Relaxed structures: Mg(0001) on C-ended WC(0001) (tungsten carbide structure)

The metal film is strained to fit the substrate, and the learned potential PET-MAD placed it. DFT then relaxed the substrate's upper half and the film's two nearest planes, with the rest of the film rigid.

The substrate's slab alone (27 C and 27 W atoms), relaxed in r2SCAN+rVV10:
54
Lattice="8.7201 0 0 -4.3601 7.5518 0 0 0 27.0943" pbc="T T F"
W 0 -0.001 5.5
W 2.906 -0.001 5.5
W 5.813 -0.001 5.5
W -1.454 2.517 5.5
W 1.453 2.517 5.5
W 4.36 2.517 5.5
W -2.907 5.034 5.5
W 0 5.034 5.5
W 2.906 5.034 5.5
C 0 1.678 6.859
C 2.906 1.678 6.859
C 5.813 1.678 6.859
C -1.454 4.195 6.859
C 1.453 4.195 6.859
C 4.36 4.195 6.859
C -2.907 6.712 6.859
C 0 6.712 6.859
C 2.907 6.712 6.859
W 0 0 8.296
W 2.907 0 8.296
W 5.813 0 8.296
W -1.453 2.517 8.296
W 1.453 2.517 8.296
W 4.36 2.517 8.296
W -2.907 5.035 8.296
W 0 5.035 8.296
W 2.907 5.035 8.296
C 0 1.678 9.666
C 2.907 1.678 9.666
C 5.814 1.678 9.666
C -1.453 4.195 9.666
C 1.454 4.195 9.666
C 4.361 4.195 9.666
C -2.906 6.712 9.666
C 0.001 6.712 9.666
C 2.907 6.712 9.666
W 2.906 0 11.188
W 5.812 0 11.188
W 8.719 0 11.188
W -1.454 2.518 11.188
W 1.452 2.518 11.188
W 4.359 2.518 11.188
W -2.908 5.035 11.188
W -0.001 5.035 11.188
W 2.906 5.035 11.188
C -0.005 1.68 12.274
C 2.902 1.68 12.274
C 5.809 1.68 12.274
C -1.458 4.198 12.274
C 1.449 4.198 12.274
C 4.355 4.198 12.274
C -2.911 6.715 12.274
C -0.005 6.715 12.274
C 2.902 6.715 12.274

The strained film alone (28 Mg atoms), relaxed in r2SCAN+rVV10:
28
Lattice="8.7201 0 0 -4.3601 7.5518 0 0 0 27.0943" pbc="T T F"
Mg 8.28 0.133 14.542
Mg 2.675 1.212 14.542
Mg 5.789 2.291 14.542
Mg 0.183 3.37 14.542
Mg 3.298 4.449 14.542
Mg -2.308 5.527 14.542
Mg 0.806 6.606 14.542
Mg 6.412 0.493 17.105
Mg 0.806 1.572 17.105
Mg 3.92 2.651 17.105
Mg -1.685 3.729 17.105
Mg 1.429 4.808 17.105
Mg 4.543 5.887 17.105
Mg -1.062 6.966 17.105
Mg 8.28 0.133 19.668
Mg 2.675 1.212 19.668
Mg 5.789 2.291 19.668
Mg 0.183 3.37 19.668
Mg 3.298 4.449 19.668
Mg -2.308 5.527 19.668
Mg 0.806 6.606 19.668
Mg 6.412 0.493 22.23
Mg 0.806 1.572 22.23
Mg 3.92 2.651 22.23
Mg -1.685 3.729 22.23
Mg 1.429 4.808 22.23
Mg 4.543 5.887 22.23
Mg -1.062 6.966 22.23
